Relaxed structures from a DFT study of one Cs atom on free-standing monolayer 1H-WS2 with two neighbouring empty S columns

They can include metastable forms and reference structures, such as a clean host or a free molecule. Learned potentials proposed many of the starting structures, and made any amorphous part.

A slab (CsS50W27, net moment 1 μB), relaxed in r2SCAN+rVV10:
78
Lattice="14.2655 8.2362 0 -14.2655 8.2362 0 0 0 17" pbc="T T F"
S -2.197 15.192 5.844
S 2.196 1.268 5.886
S -2.325 4.003 5.896
S 0.755 4.001 5.889
S -5.537 4.108 5.896
S 3.936 4.078 5.898
S 7.135 4.121 5.899
S -3.958 6.843 5.896
S -0.792 6.845 5.891
S 2.369 6.838 5.895
S -10.447 6.897 5.902
S -7.171 6.869 5.898
S 5.553 6.864 5.9
S 8.773 6.881 5.897
S -8.773 9.606 5.9
S -5.553 9.612 5.9
S -2.362 9.634 5.895
S 0.791 9.628 5.894
S 3.95 9.632 5.897
S 7.166 9.616 5.898
S 10.442 9.602 5.886
S -3.923 12.389 5.896
S 5.521 12.372 5.899
S -0.731 12.471 5.889
S 2.295 12.464 5.903
W -2.168 2.15 7.43
W 0.615 2.162 7.432
W -3.941 4.993 7.45
W -0.782 4.984 7.443
W -12.112 7.712 7.448
W 0.789 7.775 7.45
W 10.409 7.792 7.444
W -2.317 13.343 7.448
W 0.756 13.506 7.446
W -0.719 16.017 7.422
W 3.882 2.248 7.455
W -7.144 5.035 7.454
W 2.355 4.986 7.451
W 5.535 5.021 7.455
W 8.744 5.048 7.452
W -8.783 7.785 7.454
W -5.558 7.77 7.454
W -2.372 7.779 7.45
W 3.954 7.782 7.453
W 7.163 7.782 7.453
W -7.156 10.521 7.455
W -3.95 10.546 7.453
W 5.551 10.535 7.454
W 8.777 10.517 7.451
W -0.773 10.575 7.45
W 2.353 10.569 7.451
W 3.909 13.31 7.452
S 2.18 1.272 9.009
S -2.319 3.995 8.986
S 0.748 3.994 8.995
S -5.535 4.108 9.007
S 3.934 4.081 9.009
S 7.137 4.122 9.009
S -3.955 6.842 9.006
S -0.792 6.84 9.004
S 2.366 6.838 9.007
S -10.45 6.898 9.001
S -7.17 6.869 9.01
S 5.553 6.866 9.007
S 8.78 6.884 9.003
S -8.773 9.606 9.009
S -5.551 9.612 9.007
S -2.359 9.633 9.007
S 0.79 9.627 9.006
S 3.948 9.633 9.008
S 7.167 9.616 9.007
S 10.457 9.601 8.999
S -3.92 12.391 9.006
S 5.519 12.372 9.008
S -0.73 12.473 9.006
S 2.291 12.464 8.996
S -2.181 15.202 9.031
Cs -0.752 1.432 11.156

A slab (CsS50W27, net moment 1 μB), relaxed in r2SCAN+rVV10:
78
Lattice="14.2655 8.2362 0 -14.2655 8.2362 0 0 0 17" pbc="T T F"
S 12.056 6.997 5.845
S 2.194 1.295 5.886
S -2.326 4.016 5.903
S 0.747 4.003 5.902
S -5.534 4.131 5.895
S 3.931 4.097 5.9
S 7.133 4.144 5.899
S -10.427 6.916 5.89
S -7.162 6.893 5.895
S -3.952 6.865 5.897
S -0.793 6.857 5.899
S 2.361 6.853 5.898
S 5.546 6.883 5.901
S 8.765 6.906 5.897
S -8.768 9.63 5.898
S -5.547 9.637 5.901
S 0.787 9.648 5.897
S 3.945 9.649 5.896
S 7.161 9.635 5.896
S 10.434 9.629 5.89
S -2.357 9.658 5.898
S -3.923 12.417 5.897
S 5.529 12.389 5.892
S -0.732 12.503 5.886
S 2.301 12.483 5.897
W -2.19 2.163 7.446
W 0.62 2.155 7.448
W -12.09 7.717 7.432
W 10.395 7.819 7.449
W 13.513 7.855 7.423
W 3.921 13.329 7.443
W -2.317 13.378 7.444
W 0.77 13.545 7.431
W 3.885 2.264 7.455
W -3.938 5.014 7.452
W -0.786 4.992 7.453
W 2.348 4.998 7.454
W 5.531 5.04 7.455
W -7.14 5.057 7.45
W 8.741 5.073 7.453
W -8.773 7.808 7.451
W -5.551 7.794 7.454
W -2.369 7.801 7.454
W 0.786 7.793 7.454
W 3.948 7.8 7.454
W 7.156 7.804 7.453
W -7.152 10.544 7.455
W 8.77 10.54 7.451
W -3.947 10.573 7.453
W -0.771 10.604 7.451
W 2.351 10.589 7.45
W 5.548 10.554 7.451
S 2.189 1.279 9.009
S -2.327 4.013 8.996
S 0.746 3.999 9.002
S -5.535 4.131 9.007
S 3.93 4.097 9.01
S 7.136 4.145 9.009
S -10.436 6.914 8.994
S -7.163 6.891 9.008
S -3.952 6.863 9.009
S -0.793 6.856 9.008
S 2.361 6.853 9.01
S 5.547 6.884 9.007
S 8.769 6.907 9.006
S 12.072 7.005 9.032
S -8.767 9.627 9.009
S -5.545 9.637 9.007
S 0.788 9.65 9.007
S 7.161 9.638 9.007
S 10.436 9.628 9.007
S -2.357 9.66 9.007
S 3.945 9.652 9.007
S -3.917 12.422 9.004
S 5.525 12.392 9.004
S -0.726 12.516 9
S 2.296 12.492 8.986
Cs 0.863 15.131 11.155

A slab (CsS50W27, net moment 1 μB), relaxed in r2SCAN+rVV10:
78
Lattice="14.2655 8.2362 0 -14.2655 8.2362 0 0 0 17" pbc="T T F"
S 2.185 1.261 5.54
S -5.54 4.112 5.546
S 7.13 4.126 5.548
S -3.962 6.848 5.548
S -0.805 6.844 5.546
S -7.173 6.872 5.546
S 5.547 6.87 5.549
S 8.767 6.889 5.549
S 12.067 6.977 5.507
S -8.779 9.606 5.548
S -2.368 9.642 5.548
S 0.778 9.637 5.544
S 3.942 9.638 5.545
S 7.161 9.62 5.548
S 10.438 9.607 5.542
S -3.926 12.4 5.549
S 5.519 12.374 5.546
S -0.735 12.489 5.544
S -2.333 3.997 5.556
S 0.743 3.985 5.556
S 3.925 4.079 5.554
S 2.356 6.839 5.55
S -10.448 6.896 5.551
S -5.557 9.619 5.55
S 2.288 12.471 5.556
W -2.189 2.141 7.101
W 0.616 2.131 7.101
W 3.874 2.237 7.103
W -7.147 5.037 7.102
W -3.946 4.997 7.102
W -0.796 4.981 7.099
W 2.342 4.984 7.105
W 5.532 5.027 7.102
W 8.738 5.055 7.104
W -12.104 7.701 7.105
W -8.785 7.784 7.103
W -5.563 7.775 7.103
W -2.38 7.786 7.105
W 0.772 7.784 7.099
W 3.951 7.79 7.1
W 7.157 7.788 7.105
W 10.398 7.8 7.103
W 13.516 7.818 7.099
W -7.163 10.525 7.104
W 5.546 10.539 7.102
W 8.771 10.521 7.102
W -3.957 10.555 7.104
W -0.781 10.588 7.102
W 2.345 10.574 7.101
W 3.909 13.31 7.102
W -2.322 13.357 7.102
W 0.758 13.523 7.102
S -2.334 3.997 8.645
S 0.728 3.976 8.644
S 3.937 4.072 8.649
S 2.356 6.856 8.647
S 2.288 12.47 8.647
S 2.181 1.261 8.669
S -5.54 4.112 8.658
S 7.133 4.126 8.657
S -3.963 6.847 8.659
S -0.803 6.843 8.658
S -10.446 6.893 8.655
S -7.173 6.87 8.659
S 5.546 6.871 8.657
S 8.77 6.889 8.658
S 12.069 6.979 8.696
S -8.777 9.603 8.658
S -5.557 9.618 8.656
S -2.367 9.644 8.658
S 0.779 9.638 8.656
S 3.942 9.64 8.656
S 7.161 9.622 8.658
S 10.439 9.607 8.661
S -3.925 12.401 8.657
S 5.519 12.374 8.658
S -0.735 12.49 8.66
Cs 2.282 4.997 11.493

A slab (CsS50W27, net moment 1 μB), relaxed in r2SCAN+rVV10:
78
Lattice="14.2655 8.2362 0 -14.2655 8.2362 0 0 0 17" pbc="T T F"
S 0.714 4.04 5.699
S -5.546 4.126 5.746
S -2.372 4.13 5.712
S 3.955 4.098 5.69
S 7.177 4.155 5.74
S -10.414 6.839 5.708
S 2.384 6.835 5.728
S -7.172 6.884 5.737
S -3.974 6.896 5.727
S -0.797 6.89 5.719
S 5.598 6.87 5.744
S -8.757 9.625 5.695
S 0.815 9.618 5.731
S 3.987 9.605 5.741
S -5.539 9.651 5.73
S -2.356 9.656 5.728
S -0.711 12.445 5.722
S 2.361 12.388 5.735
S 5.541 12.351 5.75
S 8.855 6.925 5.782
S 12.209 7.055 5.819
S 7.188 9.614 5.754
S 10.449 9.636 5.757
S -3.873 12.439 5.753
S 2.082 1.231 5.892
W 3.884 2.254 7.181
W 0.357 2.291 7.29
W -2.226 2.38 7.286
W -7.144 5.047 7.298
W 2.354 4.966 7.258
W 5.557 5.026 7.285
W -3.968 5.067 7.293
W -0.803 5.057 7.285
W 8.787 5.076 7.309
W -12.075 7.538 7.306
W -8.801 7.798 7.273
W -5.563 7.812 7.288
W -2.377 7.814 7.288
W 0.797 7.776 7.283
W 3.979 7.763 7.294
W 7.2 7.791 7.315
W 10.479 7.84 7.349
W -7.142 10.546 7.281
W 2.392 10.525 7.298
W 5.573 10.517 7.311
W 8.775 10.539 7.311
W -3.933 10.575 7.291
W -0.756 10.56 7.289
W 3.936 13.276 7.308
W -2.248 13.362 7.315
W 0.826 13.363 7.296
W -0.389 15.85 7.458
S 3.915 4.039 8.794
S 7.157 4.137 8.843
S 2.376 6.809 8.829
S -7.182 6.902 8.836
S -8.813 9.626 8.792
S -5.549 9.648 8.841
S 0.807 9.606 8.849
S -2.355 9.651 8.849
S 0.728 4.01 8.854
S -5.542 4.142 8.857
S -2.357 4.132 8.863
S -10.429 6.893 8.881
S -3.973 6.901 8.851
S -0.793 6.887 8.85
S 5.576 6.852 8.852
S 8.825 6.904 8.871
S 3.975 9.595 8.862
S 7.185 9.617 8.873
S 10.461 9.673 8.862
S -3.879 12.41 8.852
S -0.701 12.423 8.864
S 2.349 12.392 8.866
S 5.545 12.36 8.863
S -2.118 15.179 8.949
S 0.972 0.637 8.99
Cs -11.162 9.999 11.31

A slab (CsS50W27, net moment 1 μB), relaxed in r2SCAN+rVV10:
78
Lattice="14.2655 8.2362 0 -14.2655 8.2362 0 0 0 17" pbc="T T F"
S 0.865 0.56 5.817
S -2.337 4.191 5.817
S 3.992 4.162 5.782
S 7.202 4.163 5.823
S -10.453 6.915 5.838
S -3.954 6.91 5.84
S -0.758 6.884 5.845
S 5.622 6.907 5.833
S 8.852 6.927 5.845
S -8.706 9.619 5.789
S -5.505 9.644 5.826
S -2.324 9.636 5.835
S 0.846 9.605 5.847
S 4.01 9.614 5.844
S 7.21 9.649 5.843
S -3.863 12.401 5.831
S -0.683 12.394 5.816
S 2.394 12.383 5.837
S -2.153 15.172 5.807
S 0.763 3.979 5.859
S -5.526 4.155 5.852
S 2.406 6.825 5.857
S -7.18 6.906 5.864
S 10.482 9.672 5.85
S 5.55 12.385 5.859
W 0.225 2.262 7.417
W 4.096 2.399 7.356
W -2.225 2.476 7.409
W 2.42 4.96 7.4
W -7.128 5.061 7.41
W -3.956 5.094 7.409
W -0.768 5.064 7.418
W 5.599 5.069 7.373
W -12.142 7.46 7.425
W -8.81 7.846 7.398
W -5.545 7.825 7.397
W -2.35 7.81 7.405
W 0.827 7.778 7.408
W 4.011 7.777 7.401
W 7.226 7.818 7.394
W 10.49 7.834 7.39
W -7.102 10.549 7.368
W -0.732 10.541 7.401
W 2.423 10.524 7.409
W 5.593 10.538 7.409
W -3.908 10.562 7.389
W 8.802 10.56 7.405
W -5.456 13.314 7.381
W -2.24 13.315 7.387
W 0.849 13.303 7.403
W 3.943 13.303 7.42
W -0.429 15.72 7.387
S 7.198 4.16 8.93
S 2.414 6.823 8.95
S -7.176 6.919 8.94
S 5.627 6.886 8.947
S 8.854 6.916 8.93
S -5.521 9.659 8.945
S -3.87 12.405 8.938
S 0.776 0.515 9.022
S 0.774 3.986 8.978
S 4.006 4.136 8.963
S -5.526 4.151 8.965
S -2.344 4.187 9.007
S -10.437 6.922 9.007
S -3.961 6.919 8.969
S -0.761 6.895 8.977
S -2.335 9.646 8.962
S 0.84 9.608 8.966
S 4.011 9.605 8.97
S 7.213 9.636 8.962
S -8.722 9.658 8.954
S 10.481 9.657 8.953
S -0.696 12.399 8.977
S 2.383 12.38 8.986
S 5.558 12.378 8.968
S -2.158 15.164 8.961
Cs 2.937 1.779 11.218

A slab (CsS50W27, net moment 1 μB), relaxed in r2SCAN+rVV10:
78
Lattice="14.2655 8.2362 0 -14.2655 8.2362 0 0 0 17" pbc="T T F"
Cs 2.933 1.784 5.783
S 0.774 0.518 7.976
S 0.773 3.988 8.021
S 4.005 4.138 8.035
S -5.526 4.153 8.033
S -2.345 4.189 7.992
S 2.413 6.825 8.049
S -10.437 6.925 7.991
S -3.961 6.921 8.03
S -0.762 6.897 8.022
S -2.336 9.647 8.037
S 0.839 9.61 8.032
S 4.011 9.607 8.028
S 7.212 9.638 8.036
S -8.723 9.66 8.045
S 10.48 9.66 8.046
S -0.697 12.401 8.02
S 2.382 12.383 8.012
S 5.557 12.38 8.03
S -2.159 15.167 8.037
S 7.198 4.162 8.068
S -7.176 6.921 8.058
S 5.626 6.888 8.051
S 8.853 6.918 8.068
S -5.521 9.661 8.053
S -3.871 12.407 8.06
W 0.224 2.265 9.582
W 4.096 2.401 9.642
W -2.226 2.478 9.59
W 2.419 4.962 9.598
W -7.129 5.063 9.588
W -3.957 5.096 9.589
W -0.769 5.066 9.581
W 5.598 5.071 9.625
W -12.143 7.463 9.572
W -8.811 7.848 9.6
W -5.546 7.827 9.601
W -2.351 7.812 9.593
W 0.826 7.78 9.59
W 4.01 7.779 9.598
W 7.226 7.82 9.604
W 10.49 7.836 9.608
W -0.733 10.543 9.597
W 2.422 10.526 9.588
W 5.592 10.54 9.589
W -7.103 10.552 9.63
W -3.908 10.564 9.609
W 8.801 10.562 9.593
W -5.457 13.316 9.617
W -2.241 13.317 9.61
W 0.848 13.305 9.594
W 3.942 13.305 9.578
W -0.43 15.722 9.611
S 0.762 3.982 11.14
S -5.527 4.157 11.146
S 2.405 6.827 11.141
S -7.18 6.908 11.134
S 10.481 9.674 11.148
S 5.549 12.387 11.139
S 0.865 0.561 11.181
S -2.338 4.194 11.182
S 3.991 4.164 11.217
S 7.201 4.165 11.175
S -10.454 6.916 11.16
S -3.955 6.912 11.159
S -0.758 6.886 11.154
S 5.621 6.909 11.165
S 8.851 6.929 11.153
S -8.706 9.621 11.209
S -5.506 9.646 11.173
S -2.325 9.638 11.163
S 0.845 9.607 11.151
S 4.009 9.616 11.154
S 7.209 9.651 11.156
S -3.864 12.403 11.167
S -0.683 12.396 11.182
S 2.393 12.385 11.161
S -2.153 15.174 11.191

A slab (CsS50W27, net moment 1 μB), relaxed in r2SCAN+rVV10:
78
Lattice="14.2655 8.2362 0 -14.2655 8.2362 0 0 0 17" pbc="T T F"
Cs 3.804 2.208 5.511
S 2.164 1.258 8.333
S -2.327 3.999 8.345
S 0.744 3.992 8.337
S -5.534 4.11 8.335
S 3.93 4.098 8.345
S 7.14 4.129 8.334
S -3.955 6.847 8.335
S -0.796 6.846 8.334
S 2.359 6.844 8.335
S -10.444 6.896 8.337
S -7.165 6.868 8.335
S 5.552 6.872 8.338
S 8.777 6.891 8.337
S 12.077 6.979 8.3
S -8.758 9.602 8.344
S -5.545 9.618 8.338
S -2.358 9.643 8.335
S 0.787 9.635 8.335
S 3.947 9.634 8.335
S 7.167 9.619 8.335
S 10.447 9.608 8.333
S -3.916 12.401 8.337
S 5.524 12.37 8.334
S -0.728 12.488 8.333
S 2.293 12.468 8.345
W -2.179 2.149 9.893
W 0.611 2.153 9.893
W 3.878 2.246 9.885
W -7.141 5.035 9.89
W -3.94 4.997 9.89
W -0.787 4.983 9.889
W 2.342 4.99 9.892
W 5.539 5.028 9.892
W 8.746 5.057 9.889
W -12.103 7.701 9.893
W -8.779 7.78 9.891
W -5.556 7.775 9.89
W -2.372 7.786 9.89
W 0.784 7.781 9.891
W 3.95 7.784 9.891
W 7.162 7.787 9.891
W 10.406 7.801 9.892
W 13.526 7.811 9.898
W -7.148 10.53 9.892
W 5.551 10.535 9.89
W 8.777 10.52 9.891
W -3.947 10.555 9.89
W -0.772 10.587 9.891
W 2.352 10.572 9.89
W 3.915 13.31 9.888
W -2.313 13.357 9.892
W 0.763 13.52 9.892
S 2.187 1.27 11.448
S -2.326 4.001 11.436
S 0.744 3.993 11.443
S -5.534 4.111 11.447
S 3.929 4.081 11.439
S 7.139 4.128 11.446
S -3.955 6.847 11.446
S -0.796 6.844 11.446
S 2.36 6.842 11.448
S -10.442 6.895 11.442
S -7.167 6.87 11.447
S 5.551 6.869 11.445
S 8.775 6.889 11.445
S -8.773 9.609 11.439
S -5.547 9.619 11.444
S -2.359 9.642 11.446
S 0.787 9.635 11.447
S 3.947 9.634 11.446
S 7.166 9.619 11.446
S -3.918 12.401 11.445
S 5.523 12.372 11.445
S 2.295 12.468 11.436
S 12.073 6.976 11.489
S 10.446 9.609 11.451
S -0.727 12.487 11.451
